Relaxed surfaces of TlGeAsO6 (P321)

Miller indices refer to the conventional cell with roughly a = 8.5 Å, c = 4.7 Å. A slab's termination, or an adsorbate's site, needn't be the most stable one. Unless it was free, the lattice is the bulk crystal's, which may come from another functional.

A (11-21) slab (18 As, 18 Ge, 108 O and 18 Tl atoms), relaxed in r2SCAN+rVV10 with the first 54 atoms held:
162
Lattice="9.6491 0 0 -1.3675 9.5517 0 0 0 33.0141" pbc="T T F"
O 7.752 3.886 13.48
O 1.695 0.517 13.63
O 4.003 1.985 13.691
O 0.562 5.072 13.67
O 6.402 8.482 13.939
As 3.443 0.262 14.053
As -0.202 3.477 14.09
O 5.171 4.791 14.182
O 1.869 8.018 14.234
O 9.026 1.704 14.392
Tl 6.917 0.985 14.474
Tl -0.005 6.986 14.474
Tl 3.244 3.742 14.836
O 3.702 9.325 14.78
O 7.489 6.367 14.931
O 1.269 2.901 14.989
Ge 6.862 4.58 15.012
Ge 3.561 7.442 15.012
Ge 0.885 1.021 15.329
O -1.087 8.778 15.401
O 6.248 2.783 15.452
O 2.748 5.802 15.531
O 8.669 4.137 15.593
As 6.914 7.974 15.641
O 2.729 0.725 15.692
O 5.241 7.218 15.86
O 7.682 0.002 16.394
O 0.408 6.544 16.621
O 4 3.175 16.77
O 6.308 4.643 16.831
O 2.867 7.73 16.81
O 0.425 1.588 17.079
As 5.748 2.92 17.193
As 2.103 6.135 17.23
O 7.475 7.449 17.323
O 5.542 1.124 17.374
O 1.682 4.362 17.532
Tl 3.667 0.093 17.614
Tl -0.428 3.644 17.614
O 7.374 2.432 17.921
Tl 5.549 6.4 17.976
O 3.573 5.559 18.129
O 0.144 9.025 18.072
Ge 7.233 0.548 18.152
Ge -0.482 7.238 18.152
O 2.585 1.884 18.541
Ge 3.19 3.679 18.47
O 8.553 5.441 18.592
O 1.325 6.795 18.733
O 5.053 8.46 18.671
As 0.937 1.081 18.781
O 5.034 3.384 18.832
O 8.914 0.324 19.001
O 0.338 2.66 19.534
O 4.229 9.147 7.19
O 5.322 4.954 7.252
O 7.897 5.711 7.288
O 1.757 8.202 7.27
O 6.681 2.696 7.363
O 1.704 3.406 7.79
As 6.895 4.395 7.763
O -0.872 9.142 7.865
As 3.383 7.888 8.002
Tl 5.015 1.55 8.063
O 3.05 6.136 8.146
Tl 0.732 5.175 8.236
Tl 7.156 7.846 8.283
O 8.616 3.651 8.411
O 2.86 1.19 8.504
Ge 0.744 8.902 8.612
O 5.099 7.226 8.658
Ge 4.576 5.345 8.919
Ge 8.729 2.084 9.145
O 4.005 3.528 9.058
O 0.216 6.976 9.106
O 7.793 0.551 9.201
As 2.384 2.823 9.336
O 6.352 4.775 9.416
O 2.736 8.574 9.45
O 0.743 1.861 9.669
O 1.731 4.29 10.201
O 5.491 1.307 10.3
O 7.646 7.385 10.435
O 0.313 8.839 10.482
O 7.92 2.397 10.725
O 4.132 5.853 10.775
As -0.272 7.133 10.875
As 7.097 0.775 10.977
O 2.924 2.144 10.989
O -0.453 5.325 11.051
O 5.327 8.591 11.25
Tl 7.304 4.39 11.365
Tl 3.203 7.84 11.393
O 1.345 6.659 11.628
Tl 1.017 1.043 11.712
O 8.62 0.217 11.811
O 5.188 3.713 11.816
Ge 4.555 1.931 11.855
Ge 1.258 4.781 11.896
Ge 6.861 7.919 12.158
O 3.908 0.131 12.304
O 6.249 6.142 12.286
O 0.47 3.129 12.412
O 6.313 1.42 12.466
As 4.602 5.32 12.489
O -0.957 7.598 12.523
O 2.942 4.587 12.734
O 4.012 6.898 13.267
O 2.728 9.19 19.777
O 6.334 5.794 19.876
O 6.569 0.834 19.964
O -1.032 7.306 19.984
O 2.677 4.229 20.168
As 8.08 5.587 20.347
As 4.424 8.8 20.412
O 1.511 0.521 20.455
O 7.882 3.786 20.528
O 4 7.007 20.59
Tl 5.998 2.75 20.742
Tl 1.876 6.373 20.721
O 3.808 2.107 21.145
O 0.043 5.124 21.093
Tl 7.831 9.133 21.112
O 5.908 8.175 21.244
Ge 3.235 0.327 21.302
Ge -0.102 3.233 21.316
Ge 5.476 6.278 21.491
O 4.845 4.505 21.591
As 3.185 3.667 21.812
O 1.319 8.107 21.857
O 3.672 9.439 21.923
O 8.771 1.664 21.983
O 7.288 5.994 21.98
O 1.53 2.954 22.14
O 2.548 5.261 22.538
O 6.365 2.32 22.889
O -0.912 8.437 22.945
O 2.643 0.522 23.084
O 8.717 3.676 23.21
O 4.89 6.773 23.172
O 3.765 3.285 23.506
As 0.905 8.342 23.63
As 8.065 2.026 23.694
O 7.642 0.148 23.859
Tl 8.119 5.586 24.034
O 0.578 6.48 23.954
Ge 1.899 5.308 24.206
Tl 4.133 9.286 24.239
O 2.446 8.004 24.328
Tl 2.017 2.081 24.423
Ge 5.458 2.93 24.367
Ge 7.941 8.954 24.479
O -0.131 1.328 24.572
O 5.809 4.786 24.816
As 4.782 6.216 24.775
O 1.18 3.945 24.993
O 7.4 7.322 25.014
O 7.177 2.612 25.103
O 0.065 8.938 25.099
O 4.622 1.582 25.156
O 3.302 5.505 25.247
O 4.895 7.578 25.703
